Relaxed structures: In2ZrSe3

In In2ZrSe3, one Se atom in 12 (3-fold site) was replaced by S, As or Sb. All runs used one cell of 24 atoms, in which the atoms and the lattice relaxed.

In2ZrSe3 (P21/m), relaxed in r2SCAN+rVV10+SOC (our DFT code):
{"group": "P2_1/m", "cell": {"a": 8.142, "b": 3.858, "c": 10.432, "beta": 97.84}, "sites": [["In", "2e", 0.0515, 0.75, 0.1737], ["In", "2e", 0.2564, 0.25, 0.504], ["Se", "2e", 0.131, 0.75, 0.681], ["Se", "2e", 0.2966, 0.25, 0.9878], ["Se", "2e", 0.4533, 0.75, 0.2951], ["Zr", "2e", 0.4154, 0.75, 0.838]]}

In2ZrSe3 (P21/m), relaxed in optB88-vdW (CP2K):
{"group": "P2_1/m", "cell": {"a": 8.109, "b": 3.927, "c": 10.73, "beta": 96.86}, "sites": [["In", "2e", 0.0621, 0.75, 0.1628], ["In", "2e", 0.2557, 0.25, 0.5067], ["Se", "2e", 0.1275, 0.75, 0.688], ["Se", "2e", 0.2988, 0.25, 0.9876], ["Se", "2e", 0.448, 0.75, 0.2912], ["Zr", "2e", 0.4118, 0.75, 0.8371]]}

S substituting for Se (3-fold site) in In2ZrSe3 (P21/m), 1 in 12, relaxed in r2SCAN+rVV10 (our DFT code):
24
Lattice="0 -7.6858 0 8.0528 0 -0.0101 -1.3824 -3.8429 10.4203" pbc="T T T"
Se 5.674 -0.961 0.121
S 5.497 -4.804 0.195
In 0.11 -4.804 1.615
Zr 4.486 -6.698 1.661
Zr 4.486 -2.909 1.661
In 0.255 -0.961 1.78
Se 3.197 -4.804 3.047
Se 3.234 -8.647 3.06
Se 6.599 -6.709 3.258
Se 6.599 -2.899 3.258
In 5.334 -8.647 5.098
In 5.309 -4.804 5.115
In 1.362 -6.676 5.299
In 1.362 -2.932 5.299
Se 0.163 -8.647 7.103
Se 0.032 -4.804 7.202
Se 3.478 -6.719 7.373
Se 3.478 -2.888 7.373
In 6.458 -10.484 8.655
In 6.458 -6.809 8.655
Zr 2.229 -8.647 8.757
Zr 2.202 -4.804 8.757
Se 1.021 -10.572 10.29
Se 1.021 -6.721 10.29

S substituting for Se (3-fold site) in In2ZrSe3 (P21/m), 1 in 12, relaxed in rVV10 (our DFT code):
24
Lattice="0 -7.851 0 8.0712 0 0.0456 -1.3132 -3.9255 10.6145" pbc="T T T"
S 5.487 -4.907 0.237
Se 5.668 -0.981 0.159
In 0.234 -4.907 1.605
Zr 4.532 -6.835 1.743
Zr 4.532 -2.979 1.743
In 0.34 -0.981 1.747
Se 3.245 -8.832 3.134
Se 3.189 -4.907 3.127
Se 6.662 -6.848 3.331
Se 6.662 -2.966 3.331
In 5.396 -8.832 5.267
In 5.37 -4.907 5.295
In 1.382 -6.841 5.372
In 1.382 -2.973 5.372
Se 0.175 -8.832 7.295
Se 0.065 -4.907 7.363
Se 3.564 -6.869 7.536
Se 3.564 -2.945 7.536
Zr 2.275 -8.832 8.926
Zr 2.247 -4.907 8.907
In 6.449 -10.725 8.952
In 6.449 -6.94 8.952
Se 1.113 -10.804 10.495
Se 1.113 -6.86 10.495

S substituting for Se (3-fold site) in In2ZrSe3 (P21/m), 1 in 12, relaxed in r2SCAN+rVV10+SOC (our DFT code):
24
Lattice="0 -7.6851 0 8.0594 0 -0.0103 -1.3838 -3.8425 10.4086" pbc="T T T"
Se 5.679 -0.961 0.122
S 5.5 -4.803 0.195
In 0.101 -4.803 1.614
Zr 4.488 -6.698 1.661
Zr 4.488 -2.908 1.661
In 0.25 -0.961 1.784
Se 3.201 -4.803 3.047
Se 3.237 -8.646 3.06
Se 6.602 -6.708 3.257
Se 6.602 -2.899 3.257
In 5.338 -8.646 5.094
In 5.313 -4.803 5.111
In 1.364 -6.675 5.29
In 1.364 -2.931 5.29
Se 0.165 -8.646 7.091
Se 0.035 -4.803 7.191
Se 3.48 -6.719 7.362
Se 3.48 -2.888 7.362
In 6.47 -10.483 8.64
In 6.47 -6.809 8.64
Zr 2.232 -8.646 8.747
Zr 2.206 -4.803 8.747
Se 1.022 -10.571 10.278
Se 1.022 -6.721 10.278

S substituting for Se (3-fold site) in In2ZrSe3 (P21/m), 1 in 12, relaxed in optB88-vdW (CP2K):
24
Lattice="0 -7.8189 0 8.0792 0 0.0265 -1.3393 -3.9094 10.6405" pbc="T T T"
Se 5.671 -0.977 0.148
S 5.495 -4.887 0.221
In 0.222 -4.887 1.611
Zr 4.534 -6.809 1.723
Zr 4.534 -2.965 1.723
In 0.323 -0.977 1.749
Se 3.248 -8.796 3.109
Se 3.195 -4.887 3.102
Se 6.654 -6.818 3.313
Se 6.654 -2.956 3.313
In 5.387 -8.796 5.227
In 5.351 -4.887 5.264
In 1.382 -6.813 5.414
In 1.382 -2.96 5.414
Se 0.161 -8.796 7.321
Se 0.059 -4.887 7.384
Se 3.541 -6.841 7.571
Se 3.541 -2.933 7.571
Zr 2.225 -4.887 8.935
In 6.445 -10.683 8.953
Zr 2.252 -8.796 8.953
In 6.445 -6.909 8.953
Se 1.09 -10.758 10.516
Se 1.09 -6.834 10.516

As substituting for Se (3-fold site) in In2ZrSe3 (P21/m), 1 in 12, relaxed in r2SCAN+rVV10 (our DFT code):
24
Lattice="0 -7.7591 0 7.7217 0 0.1389 -1.1329 -3.8795 10.4579" pbc="T T T"
As 5.588 -4.849 0.157
Se 5.521 -0.97 0.166
Zr 4.358 -6.747 1.694
In 0.217 -4.849 1.733
Zr 4.358 -2.952 1.694
In 0.41 -0.97 1.772
Se 3.113 -8.729 3.102
Se 3.103 -4.849 3.102
Se 6.446 -6.809 3.387
Se 6.446 -2.89 3.387
In 5.174 -8.729 5.214
In 5.186 -4.849 5.183
In 1.342 -6.786 5.408
In 1.342 -2.913 5.408
Se 0.158 -8.729 7.259
Se 0.141 -4.849 7.261
Se 3.512 -6.784 7.444
Se 3.512 -2.915 7.444
Zr 2.275 -4.849 8.845
In 6.164 -10.615 8.896
Zr 2.326 -8.729 8.915
In 6.164 -6.843 8.896
Se 1.105 -10.675 10.397
Se 1.105 -6.783 10.397

As substituting for Se (3-fold site) in In2ZrSe3 (P21/m), 1 in 12, relaxed in rVV10 (our DFT code):
24
Lattice="0 -7.9378 0 7.9135 0 0.1437 -1.156 -3.9689 10.537" pbc="T T T"
As 5.655 -4.961 0.189
Se 5.589 -0.992 0.194
Zr 4.469 -6.897 1.749
In 0.237 -4.961 1.729
Zr 4.469 -3.025 1.749
In 0.411 -0.992 1.758
Se 3.197 -8.93 3.16
Se 3.186 -4.961 3.164
Se 6.584 -6.965 3.43
Se 6.584 -2.957 3.43
In 5.331 -8.93 5.334
In 5.339 -4.961 5.316
In 1.385 -6.956 5.358
In 1.385 -2.966 5.358
Se 0.192 -8.93 7.3
Se 0.187 -4.961 7.281
Se 3.583 -6.943 7.482
Se 3.583 -2.98 7.482
Zr 2.324 -4.961 8.873
In 6.332 -10.872 8.972
Zr 2.377 -8.93 8.959
In 6.332 -6.988 8.972
Se 1.182 -10.922 10.463
Se 1.182 -6.938 10.463

As substituting for Se (3-fold site) in In2ZrSe3 (P21/m), 1 in 12, relaxed in r2SCAN+rVV10+SOC (our DFT code):
24
Lattice="0 -7.7572 0 7.7234 0 0.1379 -1.1344 -3.8786 10.4573" pbc="T T T"
As 5.592 -4.848 0.155
Se 5.523 -0.97 0.165
Zr 4.358 -6.745 1.692
In 0.214 -4.848 1.735
Zr 4.358 -2.951 1.692
In 0.412 -0.97 1.776
Se 3.115 -8.727 3.101
Se 3.104 -4.848 3.101
Se 6.447 -6.807 3.386
Se 6.447 -2.889 3.386
In 5.175 -8.727 5.21
In 5.186 -4.848 5.178
In 1.34 -6.785 5.412
In 1.34 -2.912 5.412
Se 0.157 -8.727 7.259
Se 0.141 -4.848 7.26
Se 3.511 -6.783 7.443
Se 3.511 -2.914 7.443
Zr 2.276 -4.848 8.845
In 6.163 -10.613 8.892
Zr 2.326 -8.727 8.915
In 6.163 -6.841 8.892
Se 1.104 -10.673 10.396
Se 1.104 -6.781 10.396

As substituting for Se (3-fold site) in In2ZrSe3 (P21/m), 1 in 12, relaxed in SCAN+rVV10 (VASP):
24
Lattice="0 -7.7911 0 7.7485 0 0.1247 -1.1584 -3.8955 10.5853" pbc="T T T"
As 5.605 -4.869 0.152
Se 5.53 -0.974 0.16
Zr 4.377 -6.774 1.693
In 0.208 -4.869 1.747
Zr 4.377 -2.965 1.693
In 0.432 -0.974 1.817
Se 3.148 -8.765 3.09
Se 3.126 -4.869 3.087
Se 6.461 -6.833 3.383
Se 6.461 -2.906 3.383
In 5.186 -8.765 5.181
In 5.191 -4.869 5.163
In 1.304 -6.816 5.544
In 1.304 -2.922 5.544
Se 0.15 -8.765 7.393
Se 0.131 -4.869 7.384
Se 3.49 -6.811 7.56
Se 3.49 -2.928 7.56
In 6.148 -10.66 8.989
Zr 2.325 -8.765 9.028
In 6.148 -6.869 8.989
Zr 2.267 -4.869 8.955
Se 1.112 -10.718 10.512
Se 1.112 -6.812 10.512

As substituting for Se (3-fold site) in In2ZrSe3 (P21/m), 1 in 12, relaxed in optB88-vdW (CP2K):
24
Lattice="0 -7.906 0 7.9093 0 0.1323 -1.1708 -3.953 10.5471" pbc="T T T"
As 5.654 -4.941 0.179
Se 5.59 -0.988 0.183
Zr 4.467 -6.871 1.733
In 0.228 -4.941 1.73
Zr 4.467 -3.011 1.733
In 0.408 -0.988 1.754
Se 3.199 -8.894 3.141
Se 3.187 -4.941 3.144
Se 6.573 -6.939 3.413
Se 6.573 -2.944 3.413
In 5.314 -8.894 5.31
In 5.323 -4.941 5.284
In 1.379 -6.929 5.388
In 1.379 -2.953 5.388
Se 0.184 -8.894 7.32
Se 0.179 -4.941 7.3
Se 3.565 -6.915 7.498
Se 3.565 -2.967 7.498
Zr 2.31 -4.941 8.889
In 6.313 -10.829 8.972
Zr 2.362 -8.894 8.972
In 6.313 -6.959 8.972
Se 1.166 -10.878 10.471
Se 1.166 -6.91 10.471

Sb substituting for Se (3-fold site) in In2ZrSe3 (P21/m), 1 in 12, relaxed in r2SCAN+rVV10 (our DFT code):
24
Lattice="0 -7.7929 0 7.7865 0 0.0963 -1.2006 -3.8965 10.5554" pbc="T T T"
Se 5.523 -0.974 0.151
Zr 4.367 -6.835 1.722
Zr 4.367 -2.906 1.722
In 0.339 -0.974 1.78
In 0.288 -4.871 1.936
Se 3.118 -8.767 3.12
Se 3.146 -4.871 3.079
Se 6.439 -6.845 3.414
Se 6.439 -2.896 3.414
In 5.178 -4.871 5.201
In 5.187 -8.767 5.254
In 1.346 -6.822 5.434
In 1.346 -2.919 5.434
Se 0.086 -8.767 7.291
Se 0.136 -4.871 7.278
Se 3.45 -6.809 7.517
Se 3.45 -2.932 7.517
In 6.227 -10.72 8.849
In 6.227 -6.814 8.849
Zr 2.227 -8.767 8.94
Zr 2.227 -4.871 8.909
Se 1.05 -10.712 10.47
Se 1.05 -6.822 10.47
Sb 4.616 -8.767 10.624

Sb substituting for Se (3-fold site) in In2ZrSe3 (P21/m), 1 in 12, relaxed in rVV10 (our DFT code):
24
Lattice="0 -7.9669 0 7.9445 0 0.1163 -1.1991 -3.9835 10.6664" pbc="T T T"
Sb 5.863 -4.979 0.098
Se 5.58 -0.996 0.181
Zr 4.468 -6.993 1.803
Zr 4.468 -2.966 1.803
In 0.347 -0.996 1.757
In 0.308 -4.979 1.91
Se 3.226 -4.979 3.144
Se 3.188 -8.963 3.194
Se 6.57 -7.001 3.476
Se 6.57 -2.958 3.476
In 5.332 -8.963 5.413
In 1.386 -6.974 5.405
In 5.314 -4.979 5.357
In 1.386 -2.985 5.405
Se 0.177 -4.979 7.334
Se 0.123 -8.963 7.351
Se 3.525 -6.96 7.588
Se 3.525 -2.998 7.588
In 6.378 -10.965 8.989
Zr 2.271 -8.963 9.002
In 6.378 -6.96 8.989
Zr 2.279 -4.979 8.965
Se 1.142 -10.948 10.582
Se 1.142 -6.978 10.582

Sb substituting for Se (3-fold site) in In2ZrSe3 (P21/m), 1 in 12, relaxed in r2SCAN+rVV10+SOC (our DFT code):
24
Lattice="0 -7.7889 0 7.793 0 0.0952 -1.203 -3.8944 10.55" pbc="T T T"
Se 5.528 -0.974 0.152
Zr 4.37 -6.831 1.72
Zr 4.37 -2.905 1.72
In 0.339 -0.974 1.782
In 0.286 -4.868 1.938
Se 3.119 -8.762 3.119
Se 3.149 -4.868 3.079
Se 6.443 -6.843 3.412
Se 6.443 -2.893 3.412
In 5.189 -8.762 5.249
In 5.183 -4.868 5.195
In 1.348 -6.818 5.433
In 1.348 -2.918 5.433
Se 0.085 -8.762 7.284
Se 0.137 -4.868 7.272
Se 3.451 -6.806 7.511
Se 3.451 -2.93 7.511
In 6.232 -10.716 8.842
In 6.232 -6.809 8.842
Zr 2.225 -8.762 8.934
Zr 2.228 -4.868 8.904
Se 1.051 -10.707 10.464
Se 1.051 -6.818 10.464
Sb 4.618 -8.762 10.618

Sb substituting for Se (3-fold site) in In2ZrSe3 (P21/m), 1 in 12, relaxed in optB88-vdW (CP2K):
24
Lattice="0 -7.9361 0 7.9458 0 0.103 -1.2177 -3.968 10.6865" pbc="T T T"
Sb 5.864 -4.96 0.09
Se 5.583 -0.992 0.171
Zr 4.469 -6.967 1.786
Zr 4.469 -2.953 1.786
In 0.343 -0.992 1.754
In 0.302 -4.96 1.923
Se 3.226 -4.96 3.123
Se 3.19 -8.928 3.174
Se 6.559 -6.977 3.462
Se 6.559 -2.943 3.462
In 5.292 -4.96 5.322
In 5.309 -8.928 5.386
In 1.383 -6.947 5.441
In 1.383 -2.974 5.441
Se 0.117 -8.928 7.376
Se 0.169 -4.96 7.36
Se 3.506 -6.933 7.614
Se 3.506 -2.988 7.614
In 6.37 -10.924 8.987
Zr 2.258 -8.928 9.026
In 6.37 -6.932 8.987
Zr 2.263 -4.96 8.992
Se 1.124 -10.906 10.599
Se 1.124 -6.951 10.599
